Relaxed structures: F-43m CdS(111)A on P63/mmc Li3As(0001)

4 cells of CdS(111)A on 4 of Li3As(0001), with [1-10] along [11-20]; the film is strained by +4.8% and +4.8% in the plane and −4.3% along its normal. The learned potential PET-MAD placed the film on the substrate, for up to three pairs of terminations. DFT then relaxed up to 6 Å on each side of the interface, with the rest of the substrate held and the rest of the film rigid, and the same atoms of each slab alone.

The interface (24 As, 28 Cd, 72 Li and 28 S atoms), relaxed in r2SCAN+rVV10:
152
Lattice="8.6899 0 0 -4.345 7.5257 0 0 0 57.6" pbc="T T F"
Li 2.174 1.254 6.581
Li 6.519 1.254 6.581
Li 0.002 5.017 6.581
Li 4.346 5.017 6.581
As 0 2.508 7.727
As 4.345 2.508 7.727
As -2.172 6.271 7.727
As 2.173 6.271 7.727
Li 2.172 3.762 7.844
Li 6.517 3.762 7.844
Li -0.001 7.524 7.844
Li 4.344 7.524 7.844
Li 2.169 1.252 9.071
Li 6.514 1.252 9.071
Li -0.003 5.015 9.071
Li 4.342 5.015 9.071
Li -0.004 2.509 10.333
Li 4.341 2.509 10.333
Li -2.176 6.272 10.333
Li 2.169 6.272 10.333
Li 0 0 11.612
Li 4.345 0 11.612
As 2.173 1.254 11.612
As 6.517 1.254 11.612
Li -2.173 3.763 11.612
Li 2.173 3.763 11.612
As 0 5.017 11.612
As 4.345 5.017 11.612
Li 0 2.509 12.896
Li 4.345 2.509 12.896
Li -2.172 6.271 12.896
Li 2.172 6.271 12.896
Li 2.173 1.254 14.201
Li 6.517 1.254 14.201
Li 0 5.017 14.201
Li 4.345 5.017 14.201
Li 0 0 15.486
Li 4.345 0 15.486
As 0 2.509 15.486
As 4.345 2.509 15.486
Li -2.173 3.763 15.486
Li 2.173 3.763 15.486
As -2.172 6.271 15.486
As 2.172 6.271 15.486
Li 2.173 1.254 16.77
Li 6.517 1.254 16.77
Li 0 5.017 16.77
Li 4.345 5.017 16.77
Li 0 2.509 18.076
Li 4.345 2.509 18.076
Li -2.172 6.271 18.076
Li 2.172 6.271 18.076
Li 0 0 19.36
Li 4.345 0 19.36
As 2.173 1.254 19.36
As 6.517 1.254 19.36
Li -2.173 3.763 19.36
Li 2.173 3.763 19.36
As 0 5.017 19.36
As 4.345 5.017 19.36
Li 0 2.509 20.644
Li 4.345 2.509 20.644
Li -2.172 6.271 20.644
Li 2.172 6.271 20.644
Li 2.173 1.254 21.95
Li 6.517 1.254 21.95
Li 0 5.017 21.95
Li 4.345 5.017 21.95
Li 0 0 23.234
Li 4.345 0 23.234
As 0 2.509 23.234
As 4.345 2.509 23.234
Li -2.173 3.763 23.234
Li 2.173 3.763 23.234
As -2.172 6.271 23.234
As 2.172 6.271 23.234
Li 6.514 1.298 24.449
Li -0.038 4.997 24.446
Li 4.378 4.996 24.448
Li 2.171 1.258 24.526
Li 2.161 6.269 25.75
Li -0.012 2.529 25.995
Li 4.355 2.52 25.998
Li -2.165 6.258 25.989
As 6.518 1.221 26.959
As 0.036 5.044 26.958
As 4.31 5.045 26.957
Li 0.029 0.02 27.12
As 2.17 1.257 27.067
Li 4.32 0.022 27.179
Li 2.176 3.734 27.188
Li -2.171 3.765 27.528
Li 2.194 6.29 28.191
Li 0.752 2.039 29.095
Li 3.528 2.031 29.129
Li -2.198 7.135 29.074
Cd 6.495 1.271 29.566
Cd -0.013 5.004 29.561
Cd 4.346 4.986 29.564
S 2.158 3.742 30.305
S -0.023 7.519 30.301
S 4.32 7.508 30.296
S 6.511 3.76 30.376
Cd 4.328 7.512 32.843
Cd 2.157 3.749 32.855
Cd 6.504 3.753 32.946
Cd -0.017 7.514 32.85
S -0.012 2.492 33.536
S 4.325 2.495 33.536
S -2.191 6.267 33.536
S 2.154 6.259 33.532
Cd -0.012 2.494 36.089
Cd 4.333 2.494 36.089
Cd -2.185 6.256 36.089
Cd 2.16 6.256 36.089
S 2.16 1.239 36.776
S 6.505 1.239 36.776
S -0.012 5.002 36.776
S 4.333 5.002 36.776
Cd 2.16 1.239 39.326
Cd 6.505 1.239 39.326
Cd -0.012 5.002 39.326
Cd 4.333 5.002 39.326
S 2.16 3.748 40.013
S 6.505 3.748 40.013
S -0.012 7.511 40.013
S 4.333 7.511 40.013
Cd 2.16 3.748 42.563
Cd 6.505 3.748 42.563
Cd -0.012 7.511 42.563
Cd 4.333 7.511 42.563
S -0.012 2.494 43.25
S 4.333 2.494 43.25
S -2.184 6.256 43.25
S 2.161 6.256 43.25
Cd -0.012 2.494 45.8
Cd 4.333 2.494 45.8
Cd -2.185 6.256 45.8
Cd 2.16 6.256 45.8
S 4.348 5.039 46.368
S 2.172 1.212 46.478
S -0.031 5.019 46.542
S 6.484 1.226 46.556
Cd 4.466 5.455 48.85
Cd 2.11 1.21 49.035
Cd -0.111 4.369 49.046
Cd 6.506 1.234 49.133
S 2.312 3.848 49.258
S 6.372 3.914 49.849
S -0.003 0.174 49.893
S 4.345 0.639 50.291
Cd 4.226 2.989 51.092

The strained slab of F-43m CdS(111)A alone (28 Cd and 28 S atoms), relaxed in r2SCAN+rVV10:
56
Lattice="8.6899 0 0 -4.345 7.5257 0 0 0 34.56" pbc="T T F"
S 0.043 0.031 6.907
S 4.255 0.032 6.907
Cd 6.492 1.096 6.853
S 2.148 3.683 6.899
S 6.493 3.755 6.934
Cd 0.102 5.086 6.853
Cd 4.195 5.085 6.852
Cd 4.297 0 9.44
Cd 8.686 0.001 9.439
Cd 2.146 3.719 9.431
Cd 6.492 3.751 9.519
S -0.031 2.498 10.167
S 4.323 2.498 10.166
S -2.199 6.254 10.168
S 2.147 6.256 10.16
Cd -0.031 2.49 12.704
Cd 4.314 2.49 12.704
Cd -2.203 6.253 12.704
Cd 2.142 6.253 12.704
S 2.142 1.236 13.392
S 6.487 1.236 13.392
S -0.031 4.999 13.392
S 4.314 4.999 13.392
Cd 2.142 1.236 15.941
Cd 6.487 1.236 15.941
Cd -0.031 4.999 15.941
Cd 4.314 4.999 15.941
S 2.142 3.745 16.629
S 6.487 3.745 16.629
S -0.031 7.508 16.629
S 4.314 7.508 16.629
Cd 2.142 3.745 19.178
Cd 6.487 3.745 19.178
Cd -0.031 7.508 19.178
Cd 4.314 7.508 19.178
S -0.031 2.49 19.866
S 4.314 2.49 19.866
S -2.203 6.253 19.866
S 2.142 6.253 19.866
Cd -0.031 2.49 22.416
Cd 4.314 2.49 22.416
Cd -2.203 6.253 22.416
Cd 2.142 6.253 22.416
S 4.329 5.036 22.984
S 2.153 1.208 23.094
S 6.465 1.222 23.172
S -0.05 5.015 23.158
Cd 4.447 5.452 25.466
Cd 2.092 1.207 25.651
Cd 6.487 1.23 25.749
Cd -0.13 4.365 25.662
S 2.294 3.845 25.873
S -0.022 0.171 26.509
S 6.354 3.911 26.465
S 4.327 0.635 26.906
Cd 4.208 2.986 27.708

The interface (24 As, 28 Cd, 72 Li and 28 S atoms), relaxed in r2SCAN+rVV10:
152
Lattice="8.6899 0 0 -4.345 7.5257 0 0 0 57.6" pbc="T T F"
Li 2.174 1.254 6.887
Li 6.519 1.254 6.887
Li 0.002 5.017 6.887
Li 4.346 5.017 6.887
As 0 2.508 8.033
As 4.345 2.508 8.033
As -2.172 6.271 8.033
As 2.173 6.271 8.033
Li 2.172 3.762 8.15
Li 6.517 3.762 8.15
Li -0.001 7.524 8.15
Li 4.344 7.524 8.15
Li 2.169 1.252 9.378
Li 6.514 1.252 9.378
Li -0.003 5.015 9.378
Li 4.342 5.015 9.378
Li -0.004 2.509 10.639
Li 4.341 2.509 10.639
Li -2.176 6.272 10.639
Li 2.169 6.272 10.639
Li 0 0 11.918
Li 4.345 0 11.918
As 2.173 1.254 11.918
As 6.517 1.254 11.918
Li -2.173 3.763 11.918
Li 2.173 3.763 11.918
As 0 5.017 11.918
As 4.345 5.017 11.918
Li 0 2.509 13.203
Li 4.345 2.509 13.203
Li -2.172 6.271 13.203
Li 2.172 6.271 13.203
Li 2.173 1.254 14.508
Li 6.517 1.254 14.508
Li 0 5.017 14.508
Li 4.345 5.017 14.508
Li 0 0 15.792
Li 4.345 0 15.792
As 0 2.509 15.792
As 4.345 2.509 15.792
Li -2.173 3.763 15.792
Li 2.173 3.763 15.792
As -2.172 6.271 15.792
As 2.172 6.271 15.792
Li 2.173 1.254 17.077
Li 6.517 1.254 17.077
Li 0 5.017 17.077
Li 4.345 5.017 17.077
Li 0 2.509 18.382
Li 4.345 2.509 18.382
Li -2.172 6.271 18.382
Li 2.172 6.271 18.382
Li 0 0 19.666
Li 4.345 0 19.666
As 2.173 1.254 19.666
As 6.517 1.254 19.666
Li -2.173 3.763 19.666
Li 2.173 3.763 19.666
As 0 5.017 19.666
As 4.345 5.017 19.666
Li 0 2.509 20.951
Li 4.345 2.509 20.951
Li -2.172 6.271 20.951
Li 2.172 6.271 20.951
Li 2.173 1.254 22.256
Li 6.517 1.254 22.256
Li 0 5.017 22.256
Li 4.345 5.017 22.256
Li 0 0 23.54
Li 4.345 0 23.54
As 0 2.509 23.54
As 4.345 2.509 23.54
Li -2.173 3.763 23.54
Li 2.173 3.763 23.54
As -2.172 6.271 23.54
As 2.172 6.271 23.54
Li 6.528 1.154 24.549
Li 2.163 1.288 24.791
Li -0.019 5.05 24.854
Li 4.349 5.054 24.85
Li 0.087 2.533 26.164
Li 4.21 2.542 26.165
Li 2.155 6.347 26.167
Li -2.187 6.495 26.194
As 6.485 1.559 26.841
Li -2.195 4.004 27.086
As 2.148 1.253 27.544
As -0.005 5.084 27.601
As 4.304 5.087 27.588
Li 4.484 0.1 27.714
Li 8.506 0.1 27.709
Li 2.153 3.727 27.678
Li -2.198 6.295 28.76
Li 4.714 2.547 28.904
Li -0.417 2.55 28.907
Li 2.147 6.024 28.945
S 6.501 0.8 29.003
Cd 2.139 1.419 30.342
Cd -0.055 5.093 30.522
Cd 4.347 5.091 30.509
S 4.221 2.643 31.246
S -2.2 6.406 31.186
S 0.057 2.642 31.257
S 2.147 6.136 31.344
Cd 6.48 1.275 31.839
Cd -0.013 2.534 33.885
Cd 4.307 2.533 33.876
Cd -2.198 6.29 33.906
Cd 2.146 6.269 33.941
S 4.32 0.015 34.53
S 8.665 0.015 34.53
S 2.147 3.778 34.53
S 6.492 3.778 34.53
Cd 4.32 0.015 37.079
Cd 8.665 0.015 37.079
Cd 2.147 3.778 37.079
Cd 6.492 3.778 37.079
S 2.147 1.269 37.767
S 6.492 1.269 37.767
S -0.025 5.032 37.767
S 4.32 5.032 37.767
Cd 2.147 1.269 40.316
Cd 6.492 1.269 40.316
Cd -0.025 5.032 40.316
Cd 4.32 5.032 40.316
S -0.025 2.524 41.004
S 4.32 2.524 41.004
S -2.198 6.286 41.004
S 2.147 6.286 41.004
Cd -0.025 2.524 43.554
Cd 4.32 2.524 43.554
Cd -2.198 6.286 43.554
Cd 2.147 6.286 43.554
S 4.32 0.015 44.241
S 8.665 0.015 44.241
S 2.147 3.778 44.241
S 6.492 3.778 44.241
Cd 8.661 0.014 46.761
Cd -2.182 3.787 46.801
Cd 2.127 3.785 46.802
Cd -0.028 7.519 46.802
S -0.026 5.031 47.436
S 2.157 1.274 47.476
S 6.477 1.276 47.478
S 4.319 5.016 47.477
Cd 1.68 1.001 49.967
Cd 6.955 1.001 49.968
Cd -0.026 5.034 50.014
Cd 4.323 5.57 49.964
S -0.028 2.568 50.819
S -2.159 6.265 50.825
S 2.111 6.263 50.82

The strained slab of F-43m CdS(111)A alone (28 Cd and 28 S atoms), relaxed in r2SCAN+rVV10:
56
Lattice="8.6899 0 0 -4.345 7.5257 0 0 0 35.84" pbc="T T F"
S 8.618 0.043 7.007
Cd 1.832 1.139 8.42
Cd 6.714 1.142 8.419
Cd 4.274 5.372 8.419
S 4.278 2.546 8.892
Cd -0.071 5.059 9.311
S -0.069 2.62 9.411
S -2.183 6.277 9.414
S 2.042 6.277 9.411
Cd 4.266 2.548 11.501
Cd -0.078 2.546 11.938
Cd -2.25 6.309 11.941
Cd 2.095 6.309 11.939
S 4.268 0.037 12.52
S 8.613 0.037 12.52
S 2.096 3.8 12.52
S 6.441 3.8 12.52
Cd 4.268 0.037 15.069
Cd 8.613 0.037 15.069
Cd 2.096 3.8 15.069
Cd 6.441 3.8 15.069
S 2.096 1.291 15.757
S 6.441 1.291 15.757
S -0.077 5.054 15.757
S 4.268 5.054 15.757
Cd 2.096 1.291 18.307
Cd 6.441 1.291 18.307
Cd -0.077 5.054 18.307
Cd 4.268 5.054 18.307
S -0.077 2.546 18.994
S 4.268 2.546 18.994
S -2.249 6.308 18.994
S 2.096 6.308 18.994
Cd -0.077 2.545 21.544
Cd 4.268 2.545 21.544
Cd -2.249 6.308 21.544
Cd 2.096 6.308 21.544
S 4.268 0.037 22.231
S 8.613 0.037 22.231
S 2.096 3.8 22.231
S 6.441 3.8 22.231
Cd 4.265 0.015 24.792
Cd 8.61 0.036 24.751
Cd 2.076 3.807 24.792
Cd 6.456 3.809 24.792
S -0.078 5.053 25.426
S 2.105 1.296 25.466
S 6.426 1.298 25.468
S 4.267 5.038 25.467
Cd 1.628 1.022 27.957
Cd 6.903 1.023 27.958
Cd -0.078 5.056 28.004
Cd 4.271 5.592 27.954
S -0.08 2.59 28.809
S -2.211 6.287 28.815
S 2.06 6.285 28.811
